Relaxed structures: P4/mmm MnPt(101) on P63/mmc Ti3Al(10-10)

2 cells of MnPt(101) on 2 of Ti3Al(10-10), with [010] along [1-210]; the film is strained by +1.6% and +0.2% in the plane and −1.0% along its normal. The learned potential PET-MAD placed the film on the substrate, for up to three pairs of terminations. DFT then relaxed up to 6 Å on each side of the interface, with the rest of the substrate held and the rest of the film rigid, and the same atoms of each slab alone.

The interface (12 Al, 24 Mn, 24 Pt and 36 Ti atoms), relaxed in r2SCAN+rVV10:
96
Lattice="0 5.7405 0 -9.2475 0 0 0 0 40.32" pbc="T T F"
Ti -5.781 0.005 7.107
Ti -1.157 0.005 7.107
Al -5.782 2.874 7.146
Al -1.158 2.874 7.146
Ti -8.093 1.465 7.96
Ti -3.47 1.465 7.96
Ti -8.086 4.28 7.96
Ti -3.463 4.28 7.96
Ti -5.782 1.438 9.596
Ti -1.159 1.438 9.596
Ti -5.779 4.302 9.598
Ti -1.155 4.302 9.598
Al -8.096 2.872 10.429
Al -3.472 2.872 10.429
Ti -8.091 0.003 10.455
Ti -3.468 0.003 10.455
Ti -5.78 2.87 12.04
Ti -1.156 2.87 12.04
Al -5.78 0 12.074
Al -1.156 0 12.074
Ti -8.092 1.405 12.885
Ti -3.468 1.405 12.885
Ti -8.092 4.335 12.885
Ti -3.468 4.335 12.885
Ti -5.78 1.405 14.577
Ti -1.156 1.405 14.577
Ti -5.78 4.335 14.577
Ti -1.156 4.335 14.577
Al -8.092 0 15.388
Al -3.468 0 15.388
Ti -8.092 2.87 15.423
Ti -3.468 2.87 15.423
Al -1.163 2.871 17.05
Ti -5.775 0.001 17.059
Ti -1.147 0.001 17.062
Al -5.788 2.871 17.05
Ti -8.098 1.504 17.801
Ti -3.477 1.507 17.799
Ti -8.098 4.237 17.8
Ti -3.477 4.234 17.799
Ti -5.858 1.491 19.594
Ti -1.234 1.493 19.592
Ti -5.857 4.253 19.594
Ti -1.234 4.251 19.592
Ti -8.262 0.001 20.11
Ti -3.637 0.001 20.107
Al -8.16 2.871 20.233
Al -3.536 2.871 20.233
Mn -6.286 0.002 22.181
Mn -1.662 0.002 22.181
Mn -6.272 2.872 22.207
Mn -1.649 2.872 22.206
Pt -8.621 1.436 22.272
Pt -3.997 1.436 22.27
Pt -8.621 4.308 22.272
Pt -3.997 4.308 22.27
Mn -9.213 0.002 24.482
Mn -4.59 0.002 24.481
Pt -6.886 1.44 24.466
Pt -2.262 1.44 24.465
Mn -9.212 2.872 24.5
Mn -4.588 2.872 24.5
Pt -6.886 4.304 24.466
Pt -2.262 4.304 24.465
Mn -7.451 0.002 26.693
Mn -2.827 0.002 26.693
Pt -5.139 1.435 26.691
Pt -0.515 1.435 26.691
Mn -7.45 2.872 26.696
Mn -2.826 2.872 26.696
Pt -5.139 4.31 26.691
Pt -0.515 4.31 26.691
Mn -5.714 0.002 28.912
Mn -1.09 0.002 28.912
Pt -8.025 1.437 28.912
Pt -3.402 1.437 28.912
Mn -5.714 2.872 28.912
Mn -1.09 2.872 28.912
Pt -8.025 4.307 28.912
Pt -3.402 4.307 28.912
Mn -8.604 0.002 31.124
Mn -3.98 0.002 31.124
Pt -6.292 1.437 31.124
Pt -1.668 1.437 31.124
Mn -8.604 2.872 31.124
Mn -3.98 2.872 31.124
Pt -6.292 4.307 31.124
Pt -1.668 4.307 31.124
Mn -6.871 0.002 33.336
Mn -2.247 0.002 33.336
Pt -9.183 1.437 33.336
Pt -4.559 1.437 33.336
Mn -6.871 2.872 33.336
Mn -2.247 2.872 33.336
Pt -9.183 4.307 33.336
Pt -4.559 4.307 33.336

The strained slab of P4/mmm MnPt(101) alone (24 Mn and 24 Pt atoms), relaxed in r2SCAN+rVV10:
48
Lattice="0 5.7405 0 -9.2475 0 0 0 0 25.6" pbc="T T F"
Mn -6.493 0 7.196
Mn -1.87 0 7.196
Mn -6.493 2.87 7.196
Mn -1.87 2.87 7.196
Pt -8.832 1.435 7.318
Pt -4.208 1.435 7.318
Pt -8.832 4.305 7.318
Pt -4.208 4.305 7.318
Mn -4.687 0 9.449
Mn -0.063 0 9.449
Mn -4.687 2.87 9.449
Mn -0.063 2.87 9.449
Pt -6.98 1.435 9.477
Pt -2.356 1.435 9.477
Pt -6.98 4.305 9.477
Pt -2.356 4.305 9.477
Mn -7.57 0 11.684
Mn -2.946 0 11.684
Pt -5.25 1.435 11.694
Pt -0.626 1.435 11.693
Mn -7.57 2.87 11.684
Mn -2.946 2.87 11.684
Pt -5.25 4.305 11.694
Pt -0.626 4.305 11.693
Mn -5.826 0 13.906
Mn -1.202 0 13.906
Pt -8.138 1.435 13.906
Pt -3.514 1.435 13.906
Mn -5.826 2.87 13.906
Mn -1.202 2.87 13.906
Pt -8.138 4.305 13.906
Pt -3.514 4.305 13.906
Mn -8.716 0 16.118
Mn -4.093 0 16.118
Pt -6.404 1.435 16.118
Pt -1.781 1.435 16.118
Mn -8.716 2.87 16.118
Mn -4.093 2.87 16.118
Pt -6.404 4.305 16.118
Pt -1.781 4.305 16.118
Mn -6.983 0 18.331
Mn -2.359 0 18.331
Pt -4.671 1.435 18.331
Pt -0.048 1.435 18.331
Mn -6.983 2.87 18.331
Mn -2.359 2.87 18.331
Pt -4.671 4.305 18.331
Pt -0.048 4.305 18.331
